Relaxed point defects in ScCuSe2 (C2/m)

Each is one defect in a periodic cell, named by the atoms that it adds and removes. Nearby atoms may have rearranged, and its site needn't be the most stable one. Unless it was free, the lattice is the bulk crystal's, which may come from another functional.

One interstitial H atom (Cu16HSc16Se32, charge +1), loosely relaxed in r2SCAN:
65
Lattice="-3.211 -7.7946 5.9036 -3.211 7.7946 5.9036 -11.2096 0 -5.9252" pbc="T T T"
Cu -11.031 -0.004 -4.616
Se -10.823 -1.927 -3.172
Se -10.822 1.92 -3.172
H -5.841 -0.009 -2.962
Se -7.393 -0.013 -2.799
Sc -10.05 -0.009 -1.404
Cu -7.379 -1.968 -1.324
Cu -7.375 1.949 -1.33
Se -12.407 -3.871 -0.296
Se -12.41 3.867 -0.298
Se -5.212 -1.951 -0.236
Se -12.434 -0.002 -0.246
Se -5.211 1.947 -0.237
Se -9.228 -1.947 0.246
Se -9.226 1.931 0.241
Se -2.03 -0.008 0.293
Cu -14.261 -3.918 1.311
Cu -14.263 3.914 1.312
Sc -11.703 -5.79 1.388
Cu -7.067 -1.95 1.353
Cu -14.297 -0.002 1.363
Cu -7.068 1.944 1.353
Sc -11.705 5.788 1.389
Sc -4.527 -3.9 1.517
Sc -11.718 -1.956 1.496
Sc -4.519 0.001 1.52
Sc -11.719 1.957 1.494
Sc -4.528 3.9 1.515
Se -14.098 -1.967 2.741
Se -14.098 1.962 2.74
Se -6.907 -3.901 2.772
Se -6.903 -0.003 2.771
Se -6.908 3.896 2.771
Se -10.734 -3.909 3.136
Se -10.745 -0.004 3.143
Se -10.734 3.896 3.134
Se -3.55 -1.95 3.187
Se -3.549 1.945 3.186
Sc -13.112 -3.914 4.398
Sc -5.928 -1.957 4.446
Sc -13.127 -0.01 4.398
Sc -5.93 1.94 4.444
Sc -13.11 3.896 4.398
Sc -5.929 -5.837 4.473
Cu -10.572 -1.952 4.548
Cu -10.573 1.949 4.549
Sc -5.932 5.817 4.475
Cu -3.394 -3.899 4.602
Cu -3.397 0.002 4.609
Cu -3.397 3.899 4.602
Se -15.605 -0.004 5.616
Se -8.419 -1.95 5.662
Se -8.419 1.946 5.661
Se -12.429 -1.962 6.145
Se -12.43 1.944 6.146
Se -5.241 -3.902 6.205
Se -5.247 -0.008 6.2
Se -5.242 3.884 6.205
Cu -10.264 -1.955 7.241
Cu -10.263 1.951 7.241
Sc -7.716 0.001 7.387
Se -10.158 -0.001 8.68
Se -6.785 -1.945 9.085
Se -6.782 1.939 9.085
Cu -6.603 0 10.506

One interstitial H atom (Cu16HSc16Se32, charge -1), loosely relaxed in r2SCAN:
65
Lattice="-3.211 -7.7946 5.9036 -3.211 7.7946 5.9036 -11.2096 0 -5.9252" pbc="T T T"
Cu -11.03 -0.003 -4.616
Se -10.898 -1.953 -3.173
Se -10.853 1.954 -3.18
Se -7.53 -0.024 -2.765
Sc -9.901 0.006 -1.493
Cu -7.37 -1.958 -1.331
Cu -7.355 1.903 -1.34
Se -12.397 -3.876 -0.254
Se -5.192 -1.953 -0.253
Se -12.393 -0.037 -0.258
Se -12.381 3.902 -0.306
Se -5.19 1.935 -0.249
Se -9.248 -1.962 0.244
Se -9.235 2.024 0.18
Se -2.019 -0.011 0.259
Cu -14.253 -3.906 1.311
Cu -7.082 -1.953 1.32
Cu -14.248 -0.001 1.301
Cu -7.1 1.946 1.316
Cu -14.242 3.892 1.288
Sc -11.704 -5.856 1.437
Sc -11.705 1.95 1.436
Sc -4.507 -3.9 1.48
Sc -4.506 -0.002 1.484
Sc -4.509 3.889 1.482
Sc -11.744 5.843 1.469
Sc -11.788 -1.957 1.659
Se -14.502 -1.949 2.643
Se -6.876 -3.905 2.737
Se -6.879 0 2.736
Se -14.067 1.933 2.718
Se -6.885 3.892 2.749
Se -10.604 -4 3.08
Se -10.605 0.068 3.074
Se -10.746 3.895 3.142
Se -3.54 -1.959 3.152
Se -3.538 1.939 3.154
H -12.202 -1.968 3.602
Sc -13.044 -3.702 4.273
Sc -13.043 -0.227 4.277
Sc -5.923 -5.865 4.412
Sc -5.914 -1.96 4.412
Sc -5.921 1.941 4.41
Sc -13.117 3.861 4.409
Sc -5.932 5.833 4.429
Cu -10.535 -1.962 4.529
Cu -3.351 -3.908 4.587
Cu -3.353 -0.006 4.588
Cu -10.572 1.961 4.557
Cu -3.358 3.894 4.583
Se -8.403 -1.952 5.642
Se -15.593 -0.013 5.598
Se -8.406 1.949 5.652
Se -5.247 -3.929 6.135
Se -5.248 0.009 6.136
Se -12.448 1.838 6.083
Se -5.23 3.883 6.162
Se -12.454 -1.964 6.26
Cu -10.259 -1.953 7.229
Cu -10.315 1.943 7.218
Sc -7.719 0.005 7.385
Se -10.096 -0.004 8.65
Se -6.8 -1.958 9.057
Se -6.75 1.94 9.055
Cu -6.57 -0.01 10.484

One interstitial H atom (Cu16HSc16Se32, atomic moments summing to 0.8 μB), relaxed in r2SCAN:
65
Lattice="-3.211 -7.7946 5.9036 -3.211 7.7946 5.9036 -11.2096 0 -5.9252" pbc="T T T"
Cu -11.038 -0.002 -4.611
Se -10.904 -1.952 -3.173
Se -10.862 1.954 -3.173
Se -7.544 -0.023 -2.775
Sc -9.911 -0.005 -1.501
Cu -7.368 -1.956 -1.342
Cu -7.36 1.895 -1.335
Se -12.402 -3.884 -0.268
Se -5.194 -1.953 -0.263
Se -12.401 -0.026 -0.269
Se -5.191 1.936 -0.259
Se -12.389 3.907 -0.308
Se -9.241 -1.96 0.245
Se -9.227 1.982 0.212
Se -2.015 -0.012 0.257
Cu -14.261 -3.902 1.304
Cu -7.065 -1.952 1.324
Cu -14.262 -0.005 1.301
Cu -7.069 1.947 1.326
Cu -14.249 3.89 1.291
Sc -11.719 -5.873 1.428
Sc -11.718 1.967 1.427
Sc -4.505 -3.899 1.476
Sc -4.504 -0.006 1.478
Sc -4.523 3.891 1.472
Sc -11.758 5.841 1.474
Sc -11.732 -1.956 1.551
Se -6.877 -3.904 2.74
Se -14.301 -1.952 2.68
Se -6.877 -0.002 2.741
Se -14.072 1.934 2.728
Se -6.884 3.892 2.751
Se -10.635 -4.008 3.087
Se -10.638 0.078 3.081
Se -3.546 1.94 3.146
Se -10.756 3.897 3.134
Se -3.548 -1.961 3.153
H -12.084 -1.965 3.654
Sc -5.916 -5.864 4.415
Sc -13.06 -3.822 4.351
Sc -5.925 -1.962 4.405
Sc -13.061 -0.101 4.352
Sc -5.916 1.939 4.415
Sc -13.123 3.876 4.403
Sc -5.921 5.832 4.426
Cu -10.646 -1.962 4.472
Cu -3.369 -3.911 4.575
Cu -3.369 -0.008 4.576
Cu -10.57 1.968 4.561
Cu -3.368 3.891 4.572
Se -8.456 -1.953 5.614
Se -15.6 -0.021 5.596
Se -8.403 1.949 5.643
Se -5.244 -0.01 6.149
Se -12.438 1.889 6.113
Se -5.243 -3.911 6.15
Se -5.226 3.882 6.161
Se -12.453 -1.961 6.251
Cu -10.266 -1.951 7.239
Cu -10.28 1.942 7.227
Sc -7.734 0.001 7.377
Se -10.097 -0.002 8.655
Se -6.773 -1.96 9.039
Se -6.756 1.934 9.05
Cu -6.578 -0.017 10.474
